Relaxed surfaces of SeTe2SCu4 (I-42m)

Miller indices refer to the conventional cell with roughly a = 5.5 Å, c = 11.3 Å. A slab's termination, or an adsorbate's site, needn't be the most stable one. Unless it was free, the lattice is the bulk crystal's, which may come from another functional.

A (112) slab (12 Cu, 3 S, 3 Se and 6 Te atoms), relaxed in r2SCAN with the first 8 atoms held:
24
Lattice="6.9 0 0 0 7.7641 0 0 0 21.6624" pbc="T T F"
Se 2.532 0 10.339
Te 5.982 1.941 10.339
S 2.532 3.882 10.339
Te 5.982 5.823 10.339
Cu 3.538 2.018 11.024
Cu 3.538 5.746 11.024
Cu 0.477 3.882 11.195
Cu 0.39 0 11.323
Se 4.406 3.882 6.984
S 4.425 0 7.234
Te 0.898 1.955 7.447
Te 0.898 5.809 7.447
Cu 5.311 1.907 7.816
Cu 5.311 5.857 7.816
Cu 2.382 0 7.99
Cu 2.388 3.882 8.117
Cu 5.074 3.882 12.333
Cu 5.276 0 13.03
Cu 1.43 1.922 13.09
Cu 1.43 5.842 13.09
S 0.501 0 13.609
Te 3.87 1.989 13.627
Se 0.282 3.882 13.605
Te 3.87 5.775 13.627

A (112) slab (12 Cu, 3 S, 3 Se and 6 Te atoms), relaxed in r2SCAN with the first 12 atoms held:
24
Lattice="6.9 0 0 0 7.7641 0 0 0 21.6624" pbc="T T F"
Se 4.406 3.882 5.734
S 4.425 0 5.984
Te 0.898 1.955 6.197
Te 0.898 5.809 6.197
Cu 5.311 1.907 6.566
Cu 5.311 5.857 6.566
Cu 2.382 0 6.74
Cu 2.388 3.882 6.867
Se 2.532 0 9.089
Te 5.982 1.941 9.089
S 2.532 3.882 9.089
Te 5.982 5.823 9.089
Cu 3.491 2.023 9.979
Cu 3.491 5.741 9.979
Cu 0.412 0 10.127
Cu 0.531 3.882 10.09
Cu 5.072 3.882 11.195
Cu 5.185 0 11.592
Cu 1.42 1.902 11.918
Cu 1.42 5.862 11.918
S 0.394 0 12.38
Se 0.277 3.882 12.45
Te 3.865 1.975 12.503
Te 3.865 5.789 12.503

A (112) slab with O2H added as an adsorbate (12 Cu, 1 H, 2 O, 3 S, 3 Se and 6 Te atoms), relaxed in r2SCAN with the first 12 atoms held:
27
Lattice="6.9 0 0 0 7.7641 0 0 0 21.6624" pbc="T T F"
S 0.501 0 6.804
Te 3.87 1.989 6.785
Se 0.282 3.882 6.807
Te 3.87 5.775 6.785
Cu 1.43 1.922 7.322
Cu 1.43 5.842 7.322
Cu 5.276 0 7.382
Cu 5.074 3.882 8.079
Cu 0.39 0 9.089
Cu 0.477 3.882 9.217
Cu 3.538 2.018 9.388
Cu 3.538 5.746 9.388
Te 6 1.93 10.213
S 2.51 3.886 10.188
Te 5.963 5.833 10.197
Se 2.546 7.759 10.157
Cu 2.634 3.759 12.408
Cu 2.718 0.12 12.507
Cu 5.691 1.868 12.736
Cu 5.768 5.868 12.745
Te 1.366 5.834 13.173
Se 4.752 3.891 13.338
S 4.758 7.729 13.259
Te 1.221 1.927 13.362
O 1.488 5.916 15.189
O 2.847 5.747 15.613
H 3.194 6.654 15.561
